Relaxed structures: P41212 Ti5Si4(001) on P4/nmm LaOF(001)

2 cells of Ti5Si4(001) on 5 of LaOF(001), with [110] along [120]; the film is strained by −3.9% and −3.9% in the plane and +2.0% along its normal. The learned potential PET-MAD placed the film on the substrate, for up to three pairs of terminations. DFT then relaxed up to 6 Å on each side of the interface, with the rest of the substrate held and the rest of the film rigid, and the same atoms of each slab alone.

The interface (40 F, 40 La, 40 O, 32 Si and 40 Ti atoms), relaxed in r2SCAN+rVV10:
192
Lattice="4.0587 8.1174 0 -8.1174 4.0587 0 0 0 50.4" pbc="T T F"
F -8.092 4.056 7.356
F -4.033 4.056 7.356
F 0.025 4.056 7.356
F -4.033 8.115 7.356
F 0.025 8.115 7.356
La -0.001 2.022 8.712
La -4.06 6.081 8.712
La -0.001 6.081 8.712
La -4.06 10.14 8.712
La -0.001 10.14 8.712
O -2.03 2.029 9.867
O -6.089 6.087 9.867
O -2.03 6.087 9.867
O 2.029 6.087 9.867
O -2.03 10.146 9.867
O -0.001 0.001 10.107
O -4.059 4.059 10.107
O -0.001 4.06 10.107
O -4.059 8.118 10.107
O -0.001 8.118 10.107
La -6.094 4.058 11.246
La -2.035 4.058 11.246
La 2.024 4.058 11.246
La -2.035 8.117 11.246
La 2.024 8.117 11.246
F 0 0 12.907
F -2.029 2.029 12.907
F -4.059 4.059 12.907
F 0 4.059 12.907
F -6.088 6.088 12.907
F -2.029 6.088 12.907
F 2.029 6.088 12.907
F -4.059 8.117 12.907
F 0 8.117 12.907
F -2.029 10.147 12.907
La -4.059 2.029 14.551
La 0 2.029 14.551
La -4.059 6.088 14.551
La 0 6.088 14.551
La -4.059 10.147 14.551
O 0 0 15.806
O -2.029 2.029 15.806
O -4.059 4.059 15.806
O 0 4.059 15.806
O -6.088 6.088 15.806
O -2.029 6.088 15.806
O 2.029 6.088 15.806
O -4.059 8.117 15.806
O 0 8.117 15.806
O -2.029 10.147 15.806
La -6.088 4.059 17.06
La -2.029 4.059 17.06
La 2.029 4.059 17.06
La -2.029 8.117 17.06
La 2.029 8.117 17.06
F 0 0 18.704
F -2.029 2.029 18.704
F -4.059 4.059 18.704
F 0 4.059 18.704
F -6.088 6.088 18.704
F -2.029 6.088 18.704
F 2.029 6.088 18.704
F -4.059 8.117 18.704
F 0 8.117 18.704
F -2.029 10.147 18.704
La -4.059 2.029 20.348
La 0 2.029 20.348
La -4.059 6.088 20.348
La 0 6.088 20.348
La -4.059 10.147 20.348
O 0 0 21.603
O -2.029 2.029 21.603
O -4.059 4.059 21.603
O 0 4.059 21.603
O -6.088 6.088 21.603
O -2.029 6.088 21.603
O 2.029 6.088 21.603
O -4.059 8.117 21.603
O 0 8.117 21.603
O -2.029 10.147 21.603
La -6.088 4.059 22.857
La -2.029 4.059 22.857
La 2.029 4.059 22.857
La -2.029 8.117 22.857
La 2.029 8.117 22.857
F 0 0 24.502
F -2.029 2.029 24.502
F -4.059 4.059 24.502
F 0 4.059 24.502
F -6.088 6.088 24.502
F -2.029 6.088 24.502
F 2.029 6.088 24.502
F -4.059 8.117 24.502
F 0 8.117 24.502
F -2.029 10.147 24.502
La -4.076 6.095 26.128
La 0.039 6.058 26.142
La -0.02 10.149 26.109
La 0.022 2.027 26.179
La -4.073 10.162 26.19
O -2.053 2.036 27.323
O -4.104 4.043 27.341
O 0.042 4.035 27.423
O -2.024 6.067 27.363
O 2.022 6.095 27.398
O -4.069 8.114 27.377
O 0.037 8.113 27.379
O -2.046 10.14 27.439
O -0.004 0.025 27.518
O -6.065 6.094 27.458
La -2.045 4.047 28.576
La -1.98 8.078 28.573
La -6.029 4.079 28.691
La -6.041 8.131 28.72
La 1.988 8.191 28.659
F -1.01 2.167 29.92
F -3.976 5.121 29.921
F 2.906 6.288 29.949
F -3.767 8.213 30.152
F -6.465 5.99 30.431
Si -0.057 5.521 30.888
Si -0.717 10.015 30.953
Ti -1.016 2.984 31.71
Ti -3.817 4.362 31.713
Ti 2.339 6.329 31.833
Ti -3.149 9.037 31.834
Ti -6.468 5.801 32.401
Ti -0.387 7.765 32.416
Si -1.674 5.369 32.531
Si -3.614 11.47 32.557
Si -3.195 2.011 32.68
Si -5.302 8.087 32.875
Ti 0.597 4.75 33.398
Ti 2.699 8.79 33.443
Ti -1.4 10.83 33.414
Ti -3.397 6.785 33.485
Si -0.028 2.524 34.133
Si -4.798 4.905 34.095
Si 1.273 6.933 34.134
Si -2.034 8.616 34.166
Ti -2.422 3.699 34.542
Ti -4.44 9.799 34.596
Ti -7.167 4.349 34.974
Ti -1.081 6.373 34.968
Ti -5.849 6.984 35.403
Ti 0.248 9.026 35.371
Si -0.15 4.14 35.848
Si -3.399 5.764 35.788
Si 2.678 7.808 35.791
Si -2.163 10.223 35.884
Ti -0.787 1.909 36.536
Ti -4.866 3.953 36.499
Ti 1.214 5.979 36.52
Ti -2.814 7.989 36.541
Si -2.992 2.561 37.16
Si -5.021 8.649 37.16
Si -6.647 5.376 37.303
Si -0.559 7.405 37.303
Ti -1.782 4.971 37.672
Ti -3.811 11.059 37.672
Ti -4.434 6.301 38.075
Ti 1.654 8.33 38.075
Ti 1.018 3.575 38.493
Ti -1.011 9.663 38.493
Si -3.871 3.946 38.842
Si 2.217 5.975 38.842
Si -0.169 1.186 38.981
Si -2.198 7.274 38.981
Ti -2.057 2.507 39.611
Ti -4.086 8.595 39.611
Ti -6.058 4.534 39.658
Ti 0.03 6.563 39.658
Si -0.639 4.352 40.307
Si -2.668 10.44 40.307
Si -5.501 6.792 40.41
Si 0.588 8.822 40.41
Ti -3.05 5.58 40.61
Ti 3.038 7.609 40.61
Ti -4.406 2.902 41.185
Ti 1.682 4.932 41.185
Ti 0.331 2.246 41.524
Ti -1.699 8.334 41.524
Si -2.111 3.609 42.037
Si -4.14 9.697 42.037
Si -5.168 5.157 42.108
Si 0.92 7.186 42.108
Ti -6.615 3.313 42.693
Ti -0.527 5.343 42.693
Ti -2.752 1.398 42.752
Ti -4.782 7.486 42.752
Si -0.602 0.366 43.07
Si -2.631 6.454 43.07

The strained slab of P41212 Ti5Si4(001) alone (32 Si and 40 Ti atoms), relaxed in r2SCAN+rVV10:
72
Lattice="4.0587 8.1174 0 -8.1174 4.0587 0 0 0 25.6" pbc="T T F"
Si 1.405 4.007 6.779
Si -0.626 10.096 6.779
Ti -3.795 4.304 7.535
Ti 2.293 6.333 7.535
Ti -1.005 2.986 7.562
Ti -3.035 9.073 7.562
Si -1.57 5.358 8.193
Si -3.6 11.446 8.193
Ti -6.503 5.838 8.294
Ti -0.415 7.868 8.294
Si -3.175 2.018 8.558
Si -5.205 8.106 8.56
Ti 0.619 4.733 9.201
Ti -3.342 6.736 9.184
Ti 2.746 8.765 9.184
Ti -1.41 10.821 9.202
Si -4.784 4.902 9.859
Si 1.303 6.931 9.859
Si -0.057 2.528 9.952
Si -2.087 8.616 9.952
Ti -2.419 3.716 10.33
Ti -4.448 9.804 10.33
Ti -7.158 4.346 10.714
Ti -1.07 6.375 10.715
Ti -5.84 6.993 11.134
Ti 0.248 9.022 11.134
Si -3.397 5.781 11.541
Si 2.691 7.811 11.541
Si -0.142 4.141 11.657
Si -2.172 10.23 11.658
Ti -0.793 1.906 12.309
Ti -4.865 3.96 12.261
Ti 1.222 5.99 12.261
Ti -2.822 7.994 12.309
Si -2.996 2.565 12.917
Si -5.025 8.653 12.917
Si -6.651 5.38 13.059
Si -0.563 7.409 13.059
Ti -1.786 4.976 13.428
Ti -3.815 11.064 13.428
Ti -4.438 6.305 13.831
Ti 1.65 8.335 13.831
Ti 1.014 3.58 14.249
Ti -1.015 9.668 14.249
Si -3.875 3.95 14.598
Si 2.213 5.98 14.598
Si -0.172 1.191 14.738
Si -2.202 7.279 14.738
Ti -2.061 2.511 15.367
Ti -6.062 4.538 15.414
Ti 0.026 6.568 15.414
Ti -4.09 8.599 15.367
Si -0.643 4.357 16.063
Si -2.672 10.445 16.063
Si -5.505 6.797 16.166
Si 0.584 8.826 16.166
Ti -3.054 5.584 16.367
Ti 3.034 7.613 16.367
Ti -4.41 2.906 16.941
Ti 1.678 4.936 16.941
Ti 0.327 2.25 17.28
Ti -1.703 8.338 17.28
Si -2.115 3.613 17.794
Si -4.144 9.701 17.794
Si -5.172 5.161 17.864
Si 0.916 7.19 17.864
Ti -6.619 3.318 18.449
Ti -0.531 5.347 18.449
Ti -2.756 1.403 18.508
Ti -4.786 7.491 18.508
Si -0.606 0.37 18.826
Si -2.635 6.458 18.826

The interface (40 F, 40 La, 40 O, 32 Si and 40 Ti atoms), relaxed in r2SCAN+rVV10:
192
Lattice="4.0587 8.1174 0 -8.1174 4.0587 0 0 0 50.4" pbc="T T F"
F -8.092 4.056 7.357
F -4.033 4.056 7.357
F 0.025 4.056 7.357
F -4.033 8.115 7.357
F 0.025 8.115 7.357
La -0.001 2.022 8.713
La -4.06 6.081 8.713
La -0.001 6.081 8.713
La -4.06 10.14 8.713
La -0.001 10.14 8.713
O -2.03 2.029 9.867
O -6.089 6.087 9.867
O -2.03 6.087 9.867
O 2.029 6.087 9.867
O -2.03 10.146 9.867
O -0.001 0.001 10.108
O -4.059 4.059 10.108
O -0.001 4.06 10.108
O -4.059 8.118 10.108
O -0.001 8.118 10.108
La -6.094 4.058 11.247
La -2.035 4.058 11.247
La 2.024 4.058 11.247
La -2.035 8.117 11.247
La 2.024 8.117 11.247
F 0 0 12.908
F -2.029 2.029 12.908
F -4.059 4.059 12.908
F 0 4.059 12.908
F -6.088 6.088 12.908
F -2.029 6.088 12.908
F 2.029 6.088 12.908
F -4.059 8.117 12.908
F 0 8.117 12.908
F -2.029 10.147 12.908
La -4.059 2.029 14.552
La 0 2.029 14.552
La -4.059 6.088 14.552
La 0 6.088 14.552
La -4.059 10.147 14.552
O 0 0 15.806
O -2.029 2.029 15.806
O -4.059 4.059 15.806
O 0 4.059 15.806
O -6.088 6.088 15.806
O -2.029 6.088 15.806
O 2.029 6.088 15.806
O -4.059 8.117 15.806
O 0 8.117 15.806
O -2.029 10.147 15.806
La -6.088 4.059 17.061
La -2.029 4.059 17.061
La 2.029 4.059 17.061
La -2.029 8.117 17.061
La 2.029 8.117 17.061
F 0 0 18.705
F -2.029 2.029 18.705
F -4.059 4.059 18.705
F 0 4.059 18.705
F -6.088 6.088 18.705
F -2.029 6.088 18.705
F 2.029 6.088 18.705
F -4.059 8.117 18.705
F 0 8.117 18.705
F -2.029 10.147 18.705
La -4.059 2.029 20.349
La 0 2.029 20.349
La -4.059 6.088 20.349
La 0 6.088 20.349
La -4.059 10.147 20.349
O 0 0 21.603
O -2.029 2.029 21.603
O -4.059 4.059 21.603
O 0 4.059 21.603
O -6.088 6.088 21.603
O -2.029 6.088 21.603
O 2.029 6.088 21.603
O -4.059 8.117 21.603
O 0 8.117 21.603
O -2.029 10.147 21.603
La -6.088 4.059 22.858
La -2.029 4.059 22.858
La 2.029 4.059 22.858
La -2.029 8.117 22.858
La 2.029 8.117 22.858
F 0 0 24.502
F -2.029 2.029 24.502
F -4.059 4.059 24.502
F 0 4.059 24.502
F -6.088 6.088 24.502
F -2.029 6.088 24.502
F 2.029 6.088 24.502
F -4.059 8.117 24.502
F 0 8.117 24.502
F -2.029 10.147 24.502
La -4.046 2.058 26.111
La -4.092 6.092 26.138
La 0.007 6.086 26.111
La -4.079 10.164 26.147
La 0.015 2.003 26.231
O -2.038 6.085 27.307
O 0.001 8.166 27.287
O -2.044 2.042 27.428
O -4.061 4.082 27.379
O 1.992 6.082 27.389
O -2.02 10.186 27.443
O -4.07 12.115 27.36
O 0.051 4.064 27.475
O -6.059 6.093 27.501
O -4.124 8.13 27.465
La -2.038 8.121 28.511
La -2.018 4.089 28.622
La 1.985 8.083 28.636
La -6.016 4.062 28.707
La 2.007 4.107 28.737
F -0.003 1.499 29.411
F -0.152 6.98 29.652
F 2.916 6.177 29.979
F -2.49 6.078 30.133
F -3.854 3.819 30.189
Ti 0.314 1.449 31.309
Ti -1.245 7.223 31.365
Si -0.652 3.686 31.82
Si -2.43 9.487 31.756
Ti -3.066 4.893 31.864
Si -5.414 6.016 31.853
Ti -4.732 10.806 31.855
Si 1.057 7.878 32.284
Ti -5.951 3.693 32.7
Ti -3.954 7.756 32.839
Ti -1.888 1.766 32.886
Ti 0.14 5.738 32.909
Si 0.016 0.354 33.601
Si -3.711 3.159 33.577
Si 2.418 5.17 33.592
Si -2.057 6.42 33.619
Ti 1.152 2.774 33.855
Ti -0.801 8.797 33.897
Ti -3.46 10.134 34.336
Ti -1.46 4.063 34.391
Ti 2.013 7.419 34.85
Ti -4.1 5.392 34.866
Si -5.349 2.945 35.173
Si 0.762 4.976 35.225
Si -0.861 1.724 35.3
Si -2.891 7.809 35.285
Ti -3.074 2.388 35.925
Ti -5.089 8.467 35.934
Ti -7.112 4.383 35.966
Ti -1.038 6.403 35.979
Si -5.762 6.236 36.584
Si 0.329 8.265 36.57
Si -2.48 4.584 36.719
Si -4.495 10.674 36.702
Ti -0.061 3.37 37.092
Ti -2.09 9.458 37.092
Ti -4.827 3.99 37.503
Ti 1.261 6.02 37.503
Ti -3.487 6.668 37.909
Ti 2.601 8.697 37.909
Si -5.909 7.862 38.274
Si 0.179 9.892 38.274
Si -1.089 5.441 38.424
Si -3.118 11.529 38.424
Ti -2.464 3.557 39.046
Ti -6.484 5.608 39.005
Ti -0.396 7.637 39.005
Ti -4.493 9.645 39.046
Si -0.61 2.198 39.692
Si -2.639 8.286 39.692
Si -4.272 5.051 39.798
Si 1.816 7.08 39.798
Ti 0.612 4.618 40.136
Ti -1.417 10.706 40.136
Ti -4.866 7.363 40.596
Ti 1.222 9.392 40.596
Ti -2.212 6.037 41.111
Ti 3.876 8.066 41.111
Si 1.022 2.31 41.36
Si -3.395 3.644 41.417
Si 2.693 5.673 41.417
Si -1.007 8.398 41.36
Ti -1.205 2.942 42.123
Ti -3.234 9.03 42.123
Ti -5.245 5.057 42.181
Ti 0.843 7.087 42.181
Si -0.4 5.114 42.744
Si -2.429 11.202 42.744
Ti 1.857 3.973 42.994
Ti -0.173 10.061 42.994
Si -3.969 6.92 43.104
Si 2.119 8.949 43.104

The strained slab of P41212 Ti5Si4(001) alone (32 Si and 40 Ti atoms), relaxed in r2SCAN+rVV10:
72
Lattice="4.0587 8.1174 0 -8.1174 4.0587 0 0 0 25.6" pbc="T T F"
Ti 0.447 1.392 6.919
Ti -1.582 7.48 6.92
Si -0.65 3.615 7.364
Si -2.679 9.703 7.364
Ti -2.901 4.889 7.553
Si -5.234 5.944 7.587
Ti 3.187 6.918 7.553
Si 0.854 7.973 7.587
Ti -6.005 3.735 8.319
Ti 0.083 5.764 8.319
Ti -1.94 1.744 8.422
Ti -3.97 7.832 8.422
Si -3.752 3.168 9.124
Si 2.336 5.197 9.124
Si -0.018 0.425 9.189
Si -2.047 6.513 9.189
Ti 1.125 2.794 9.36
Ti -0.905 8.882 9.36
Ti -1.518 4.112 9.924
Ti -3.547 10.2 9.924
Ti -4.143 5.446 10.38
Ti 1.945 7.475 10.38
Si -5.397 2.996 10.736
Si 0.691 5.025 10.736
Si -0.912 1.78 10.857
Si -2.942 7.868 10.857
Ti -3.126 2.433 11.478
Ti -7.166 4.436 11.537
Ti -1.078 6.465 11.537
Ti -5.155 8.521 11.478
Si -5.797 6.286 12.136
Si 0.291 8.315 12.136
Si -2.527 4.64 12.261
Si -4.556 10.728 12.261
Ti -0.11 3.424 12.644
Ti -2.139 9.512 12.644
Ti -4.876 4.044 13.055
Ti 1.212 6.074 13.055
Ti -3.536 6.722 13.461
Ti 2.552 8.751 13.461
Si -5.958 7.917 13.826
Si 0.13 9.946 13.826
Si -1.138 5.495 13.976
Si -3.168 11.583 13.976
Ti -2.513 3.611 14.598
Ti -6.533 5.662 14.556
Ti -0.445 7.691 14.556
Ti -4.543 9.699 14.598
Si -0.659 2.252 15.243
Si -2.689 8.34 15.243
Si -4.322 5.105 15.35
Si 1.766 7.134 15.35
Ti 0.562 4.672 15.687
Ti -1.467 10.76 15.687
Ti -4.916 7.417 16.148
Ti 1.172 9.447 16.148
Ti -2.262 6.091 16.663
Ti 3.826 8.121 16.663
Si 0.973 2.364 16.911
Si -1.056 8.452 16.911
Si -3.445 3.699 16.969
Si 2.643 5.728 16.969
Ti -1.254 2.996 17.675
Ti -5.295 5.112 17.733
Ti 0.793 7.141 17.733
Ti -3.284 9.084 17.675
Si -0.449 5.168 18.296
Si -2.479 11.256 18.296
Ti 1.807 4.027 18.546
Ti -0.222 10.116 18.546
Si -4.019 6.974 18.656
Si 2.069 9.004 18.656

The interface (40 F, 40 La, 40 O, 32 Si and 40 Ti atoms), relaxed in r2SCAN+rVV10:
192
Lattice="4.0587 8.1174 0 -8.1174 4.0587 0 0 0 50.4" pbc="T T F"
F -8.092 4.056 7.314
F -4.033 4.056 7.314
F 0.025 4.056 7.314
F -4.033 8.115 7.314
F 0.025 8.115 7.314
La -0.001 2.022 8.67
La -4.06 6.081 8.67
La -0.001 6.081 8.67
La -4.06 10.14 8.67
La -0.001 10.14 8.67
O -2.03 2.029 9.824
O -6.089 6.087 9.824
O -2.03 6.087 9.824
O 2.029 6.087 9.824
O -2.03 10.146 9.824
O -0.001 0.001 10.065
O -4.059 4.059 10.065
O -0.001 4.06 10.065
O -4.059 8.118 10.065
O -0.001 8.118 10.065
La -6.094 4.058 11.204
La -2.035 4.058 11.204
La 2.024 4.058 11.204
La -2.035 8.117 11.204
La 2.024 8.117 11.204
F 0 0 12.864
F -2.029 2.029 12.864
F -4.059 4.059 12.864
F 0 4.059 12.864
F -6.088 6.088 12.864
F -2.029 6.088 12.864
F 2.029 6.088 12.864
F -4.059 8.117 12.864
F 0 8.117 12.864
F -2.029 10.147 12.864
La -4.059 2.029 14.508
La 0 2.029 14.508
La -4.059 6.088 14.508
La 0 6.088 14.508
La -4.059 10.147 14.508
O 0 0 15.763
O -2.029 2.029 15.763
O -4.059 4.059 15.763
O 0 4.059 15.763
O -6.088 6.088 15.763
O -2.029 6.088 15.763
O 2.029 6.088 15.763
O -4.059 8.117 15.763
O 0 8.117 15.763
O -2.029 10.147 15.763
La -6.088 4.059 17.018
La -2.029 4.059 17.018
La 2.029 4.059 17.018
La -2.029 8.117 17.018
La 2.029 8.117 17.018
F 0 0 18.662
F -2.029 2.029 18.662
F -4.059 4.059 18.662
F 0 4.059 18.662
F -6.088 6.088 18.662
F -2.029 6.088 18.662
F 2.029 6.088 18.662
F -4.059 8.117 18.662
F 0 8.117 18.662
F -2.029 10.147 18.662
La -4.059 2.029 20.306
La 0 2.029 20.306
La -4.059 6.088 20.306
La 0 6.088 20.306
La -4.059 10.147 20.306
O 0 0 21.56
O -2.029 2.029 21.56
O -4.059 4.059 21.56
O 0 4.059 21.56
O -6.088 6.088 21.56
O -2.029 6.088 21.56
O 2.029 6.088 21.56
O -4.059 8.117 21.56
O 0 8.117 21.56
O -2.029 10.147 21.56
La -6.088 4.059 22.815
La -2.029 4.059 22.815
La 2.029 4.059 22.815
La -2.029 8.117 22.815
La 2.029 8.117 22.815
F 0 0 24.459
F -2.029 2.029 24.459
F -4.059 4.059 24.459
F 0 4.059 24.459
F -6.088 6.088 24.459
F -2.029 6.088 24.459
F 2.029 6.088 24.459
F -4.059 8.117 24.459
F 0 8.117 24.459
F -2.029 10.147 24.459
La -0.044 2.047 26.088
La -4.039 6.069 26.093
La -4.069 10.144 26.057
La -0.014 10.123 26.142
La -0.019 6.095 26.174
O -6.094 6.069 27.24
O 2.05 6.089 27.244
O -0.056 0.032 27.311
O -4.073 4.036 27.294
O -2.07 10.131 27.312
O -0.041 4.05 27.407
O -4.032 8.104 27.395
O -2.054 2.017 27.453
O -2.051 6.108 27.487
O -0.016 8.109 27.499
La -6.05 8.044 28.524
La -2.118 4.047 28.629
La -6.186 4.082 28.569
La 2.081 8.042 28.648
La -2.061 8.206 28.689
F 1.18 5.928 29.7
F -1.294 10.286 29.934
F -4.087 11.029 29.942
F -4.191 4.56 29.956
F -6.517 6.18 30.052
Si -2.274 2.129 31.398
Si -4.405 8.212 31.376
Ti -4.653 3.303 31.473
Ti 1.167 5.494 31.589
Si -1.108 6.586 31.67
Ti -3.779 10.424 31.992
Ti -5.839 6.444 32.056
Si -6.877 4.38 32.312
Ti -1.715 4.339 32.432
Ti 0.307 8.477 32.371
Si -3.952 5.069 33.104
Si 2.247 7.102 33.109
Si 0.525 3.679 33.186
Si -1.57 9.827 33.17
Ti -2.768 7.468 33.389
Ti -0.693 1.367 33.547
Ti -3.345 2.681 33.907
Ti -5.375 8.78 33.884
Ti 0.135 6.02 34.376
Ti -5.907 3.959 34.572
Si -4.826 6.46 34.698
Si 1.291 8.469 34.745
Si -3.178 9.706 34.809
Si -1.114 3.626 34.87
Ti -2.974 5.005 35.456
Ti 3.117 7.006 35.515
Ti -0.927 9.065 35.517
Ti 1.115 2.972 35.573
Si -7.68 4.83 36.127
Si -1.554 6.843 36.128
Si -4.311 3.174 36.29
Si 1.723 5.21 36.262
Ti -1.938 1.976 36.642
Ti -3.974 8.061 36.604
Ti -5.3 5.422 37.06
Ti 0.788 7.452 37.06
Ti -0.549 4.775 37.463
Ti -2.578 10.863 37.463
Si -2.96 5.996 37.84
Si 3.128 8.025 37.84
Si -6.244 7.651 37.978
Si -0.156 9.68 37.978
Ti 0.529 1.724 38.553
Ti -3.542 3.793 38.611
Ti 2.546 5.822 38.611
Ti -1.501 7.812 38.553
Si -1.344 3.119 39.229
Si -3.373 9.207 39.229
Si -5.821 4.346 39.352
Si 0.267 6.375 39.352
Ti -4.59 6.783 39.715
Ti 1.498 8.812 39.715
Ti -1.931 5.448 40.169
Ti -3.96 11.536 40.169
Ti 0.702 4.128 40.654
Ti -1.327 10.216 40.654
Si -0.448 1.749 40.894
Si -2.477 7.837 40.894
Si -4.167 4.507 40.976
Si 1.921 6.536 40.976
Ti -2.334 3.108 41.666
Ti -6.418 5.088 41.735
Ti -0.33 7.118 41.735
Ti -4.363 9.195 41.666
Si -5.663 7.288 42.408
Si 0.425 9.317 42.408
Ti -3.32 6.233 42.547
Ti 2.768 8.263 42.547
Si -1.05 4.952 42.701
Si -3.08 11.04 42.701
Ti 0.052 2.73 43.163
Ti -1.977 8.818 43.163

The strained slab of P41212 Ti5Si4(001) alone (32 Si and 40 Ti atoms), relaxed in r2SCAN+rVV10:
72
Lattice="4.0587 8.1174 0 -8.1174 4.0587 0 0 0 25.6" pbc="T T F"
Si -2.538 2.202 6.866
Si -4.567 8.29 6.866
Ti -4.84 3.321 7.038
Ti 1.248 5.35 7.038
Si -7.1 4.461 7.247
Si -1.012 6.491 7.247
Ti -5.864 6.45 7.82
Ti 0.224 8.479 7.82
Ti -1.818 4.311 7.879
Ti -3.848 10.399 7.879
Si -4.007 5.034 8.612
Si 2.081 7.064 8.612
Si 0.409 3.69 8.696
Si -1.62 9.778 8.696
Ti -0.796 1.343 8.89
Ti -2.825 7.431 8.89
Ti -3.443 2.666 9.422
Ti -5.473 8.754 9.422
Ti -6.063 3.967 9.907
Ti 0.025 5.997 9.907
Si -4.882 6.431 10.226
Si 1.206 8.46 10.226
Si -1.212 3.582 10.346
Si -3.241 9.67 10.346
Ti 1.032 2.938 11.042
Ti -3.057 4.955 10.983
Ti 3.031 6.984 10.983
Ti -0.998 9.026 11.042
Si 0.361 0.734 11.62
Si -1.668 6.822 11.62
Si -4.458 3.157 11.762
Si 1.63 5.186 11.762
Ti -2.043 1.95 12.127
Ti -4.072 8.038 12.127
Ti -5.397 5.397 12.553
Ti 0.691 7.426 12.553
Ti -0.646 4.75 12.956
Ti -2.676 10.838 12.956
Si -3.057 5.97 13.333
Si 3.031 8 13.333
Si 1.776 3.567 13.471
Si -0.254 9.655 13.471
Ti 0.431 1.698 14.046
Ti -1.598 7.786 14.046
Ti -3.64 3.768 14.104
Ti 2.448 5.797 14.104
Si -1.441 3.093 14.722
Si -3.471 9.181 14.722
Si -5.918 4.32 14.845
Si 0.17 6.35 14.845
Ti -4.687 6.758 15.208
Ti 1.401 8.787 15.208
Ti -2.028 5.423 15.662
Ti -4.058 11.511 15.662
Ti 0.605 4.103 16.147
Ti -1.425 10.191 16.147
Si -0.545 1.724 16.387
Si -2.574 7.812 16.387
Si -4.265 4.482 16.469
Si 1.823 6.511 16.469
Ti -2.431 3.082 17.159
Ti -6.516 5.063 17.228
Ti -0.428 7.093 17.228
Ti -4.46 9.17 17.159
Si -5.76 7.262 17.901
Si 0.328 9.292 17.901
Ti -3.417 6.208 18.04
Ti 2.671 8.237 18.04
Si -1.148 4.927 18.194
Si -3.177 11.015 18.194
Ti -0.045 2.704 18.656
Ti -2.074 8.792 18.656
